Relaxed point defects in In2P4Mg4Ga4CdO24 (C2/m)

Each is one defect in a periodic cell, named by the atoms that it adds and removes. Nearby atoms may have rearranged, and its site needn't be the most stable one. Unless it was free, the lattice is the bulk crystal's, which may come from another functional.

One interstitial H atom (Cd2Ga8HIn4Mg8O48P8, charge +1), loosely relaxed in r2SCAN+rVV10:
79
Lattice="3.9761 -8.7723 -0.0304 7.7949 0 5.9641 -8.1095 0 6.0857" pbc="T T T"
O 3.969 -7.064 1.509
O 0.218 -4.237 1.502
P 0.991 -2.921 1.512
O -0.009 -1.706 1.537
Ga 2.064 -7.264 1.77
H 4.806 -8.753 2.597
O 5.804 -5.934 2.795
O 1.822 -2.836 2.829
O 2.019 -8.766 2.969
O 5.701 -8.769 3.002
Mg -0.073 -5.558 3.014
Mg 3.885 -3.21 2.987
O 1.98 -5.906 3.213
O -2.003 -2.851 3.247
Ga -2.197 -7.271 4.219
Ga 5.736 -7.136 4.377
O 7.593 -6.999 4.43
Ga 1.751 -1.629 4.405
In 8.679 -8.771 4.53
O -0.366 -6.985 4.486
O 3.83 -7.003 4.49
P 2.809 -5.814 4.525
O 3.575 -4.493 4.524
O -0.409 -4.274 4.549
O 7.56 -4.297 4.477
P 6.822 -2.963 4.476
O -4.337 -1.784 4.522
O -0.153 -1.762 4.522
O 3.612 -1.77 4.455
In 0.72 -8.771 4.572
P -1.172 -2.955 4.557
O 5.876 -8.771 5.553
O -6.06 -0.001 5.636
O 1.888 -5.976 5.724
O 9.889 -5.991 5.659
O 5.914 -2.779 5.684
O -2.088 -2.799 5.761
Mg -0.173 -5.658 6.027
Mg 7.855 -5.627 5.974
Mg 3.874 -3.121 5.994
Cd -0.191 0 6.033
Mg -4.143 -3.135 6.067
O 5.733 -5.998 6.223
O 1.754 -2.775 6.25
O 9.682 -8.769 6.375
O -2.214 -5.987 6.373
O -6.186 -2.78 6.408
O -2.269 -0.004 6.473
In 6.953 -8.762 7.386
P 4.814 -5.83 7.447
In -4.967 -0.012 7.413
O 3.783 -6.996 7.483
O 8.016 -6.969 7.497
O 4.085 -4.494 7.459
O 0.107 -4.282 7.493
P 0.838 -2.947 7.475
O -0.194 -1.78 7.513
O 4.037 -1.783 7.524
O 0.038 -6.999 7.582
P -3.142 -5.845 7.566
O -3.92 -4.532 7.561
O -3.933 -1.793 7.619
Ga 1.894 -7.268 7.804
Ga -2.08 -1.515 7.84
Ga 5.882 -1.499 7.77
O 5.678 -5.927 8.731
O 1.707 -2.845 8.756
O 5.663 -8.771 8.998
Mg -0.24 -5.577 9.031
Mg 3.749 -3.199 8.998
O -2.123 -0.004 9.031
O 1.821 -5.915 9.239
O -2.151 -2.873 9.27
Ga 1.63 -1.502 10.21
O 3.725 -6.974 10.479
P 2.683 -5.812 10.531
O 3.417 -4.478 10.526
O -0.245 -1.803 10.507
Cd -0.376 -0.001 11.901

One interstitial H atom (Cd2Ga8HIn4Mg8O48P8, charge -1), loosely relaxed in r2SCAN+rVV10:
79
Lattice="3.9761 -8.7723 -0.0304 7.7949 0 5.9641 -8.1095 0 6.0857" pbc="T T T"
O 3.952 -7.114 1.37
O 0.173 -4.195 1.455
P 0.91 -2.873 1.568
O -0.077 -1.668 1.556
Ga 2.077 -7.231 1.781
O 5.807 -5.992 2.649
O 1.726 -2.913 2.892
O 1.762 -8.695 3.024
Mg -0.043 -5.498 3.021
Mg 3.901 -3.306 2.971
O 1.906 -0.153 3.122
O 2.085 -5.858 3.168
O -1.995 -2.798 3.273
Ga 5.721 -7.336 4.055
Ga -2.22 -7.201 4.252
O 7.526 -6.918 4.385
Ga 1.736 -1.613 4.368
O 3.882 -7.066 4.482
O -0.377 -6.899 4.473
P 2.9 -5.844 4.493
O 3.713 -4.555 4.528
O 7.561 -4.327 4.495
O -0.359 -4.175 4.537
P 6.813 -3.005 4.465
O 3.599 -1.934 4.461
O -4.417 -1.723 4.523
In 4.355 -0.04 4.49
P -1.158 -2.872 4.578
O -0.177 -1.663 4.592
In 0.654 -8.697 4.908
O -2.485 -8.753 5.34
O 1.94 -5.959 5.649
O 2.106 -0.013 5.64
O 9.839 -5.884 5.685
O 5.93 -2.792 5.675
O -2.097 -2.788 5.76
Mg 7.756 -5.636 5.969
Mg -0.098 -5.546 5.963
Mg 3.902 -3.14 6.005
Mg -4.116 -3.104 6.075
Cd 4.056 -8.673 6.238
O -2.207 -5.986 6.25
O 1.724 -2.786 6.225
O 5.719 -5.919 6.331
O 9.492 -8.728 6.383
O -6.185 -2.612 6.538
O 1.948 -8.721 6.635
H -0.231 -7.531 7.248
In -5.348 -0.439 7.228
P -3.163 -5.909 7.435
In 7.175 -8.703 7.463
O 8.046 -6.835 7.516
P 4.833 -5.731 7.539
O -3.941 -4.599 7.482
O 4.05 -4.427 7.525
O 0.061 -4.219 7.483
P 0.832 -2.913 7.462
O 4.058 -1.818 7.528
O 3.798 -6.893 7.605
O 0.26 -6.721 7.556
O -0.189 -1.751 7.558
O -3.843 -1.959 7.665
Ga -2.09 -1.482 7.911
Ga 5.865 -1.411 7.856
Ga 1.989 -7.278 7.996
O 1.72 -2.818 8.725
O 5.65 -8.649 8.823
O 5.676 -5.785 8.838
Mg -0.278 -5.499 9.024
Mg 3.749 -3.119 9.033
O -2.137 -0.001 9.238
O 1.771 -5.798 9.268
O -2.132 -2.953 9.252
Ga 1.586 -1.366 10.043
O 3.664 -6.823 10.435
O -0.241 -1.886 10.435
P 2.62 -5.693 10.558
O 3.355 -4.363 10.551
Cd 3.21 -8.764 11.465

One interstitial H atom (Cd2Ga8HIn4Mg8O48P8, atomic moments summing to 0.8 μB), loosely relaxed in r2SCAN+rVV10:
79
Lattice="3.9761 -8.7723 -0.0304 7.7949 0 5.9641 -8.1095 0 6.0857" pbc="T T T"
O 3.974 -7.058 1.508
O 0.202 -4.212 1.501
P 0.984 -2.901 1.509
O -0.013 -1.685 1.522
Ga 2.072 -7.245 1.782
H 4.734 -8.676 2.639
O 5.789 -5.909 2.806
O 1.803 -2.824 2.833
O 1.989 -8.748 2.973
Mg -0.062 -5.531 3.02
Mg 3.875 -3.198 2.98
O 5.618 -8.742 3.066
O 1.996 -5.877 3.208
O -1.988 -2.842 3.241
Ga -2.198 -7.266 4.182
Ga 5.725 -7.124 4.384
O 7.582 -6.961 4.439
O 3.592 -1.777 4.45
Ga 1.734 -1.595 4.393
In 8.635 -8.757 4.505
O -0.373 -6.962 4.471
O 3.819 -6.994 4.516
P 2.812 -5.796 4.53
O 3.592 -4.482 4.526
O 7.559 -4.294 4.478
P 6.819 -2.962 4.474
O -4.347 -1.76 4.506
O -0.166 -1.738 4.548
In 0.74 -8.748 4.647
O -0.395 -4.253 4.554
P -1.171 -2.94 4.561
O -2.147 -8.753 5.526
O 5.919 -8.752 5.572
O 9.896 -5.953 5.673
O 1.878 -5.938 5.713
O -2.103 -2.804 5.748
O 5.915 -2.775 5.684
Mg -0.173 -5.655 6.029
Mg 7.86 -5.606 5.975
Mg 3.87 -3.102 5.988
Cd 3.863 -8.756 6.109
Mg -4.146 -3.101 6.069
O 5.728 -5.965 6.227
O 1.75 -2.773 6.249
O 9.653 -8.747 6.378
O -2.207 -5.953 6.389
O -6.185 -2.779 6.415
O 1.78 -8.756 6.49
In -1.047 -8.771 7.369
In 7.025 -8.738 7.394
O 3.778 -6.943 7.506
O 8.031 -6.919 7.502
P 4.817 -5.791 7.453
O 4.088 -4.457 7.462
O 0.111 -4.282 7.497
P 0.842 -2.95 7.477
O -0.197 -1.796 7.529
O 4.05 -1.787 7.522
O 0.063 -6.967 7.587
P -3.145 -5.829 7.57
O -3.94 -4.527 7.561
O -3.909 -1.801 7.62
Ga 1.892 -7.261 7.848
Ga 5.887 -1.479 7.777
Ga -2.081 -1.492 7.865
O 5.687 -5.884 8.732
O 1.717 -2.844 8.752
O 5.639 -8.748 8.929
O 1.911 -8.765 9.05
Mg -0.249 -5.57 9.029
Mg 3.758 -3.171 9.004
O 1.815 -5.879 9.257
O -2.157 -2.878 9.273
Ga 1.624 -1.464 10.169
O 3.731 -6.921 10.477
P 2.683 -5.773 10.54
O 3.414 -4.439 10.53
O -0.245 -1.812 10.493
Cd 3.549 -8.756 11.807
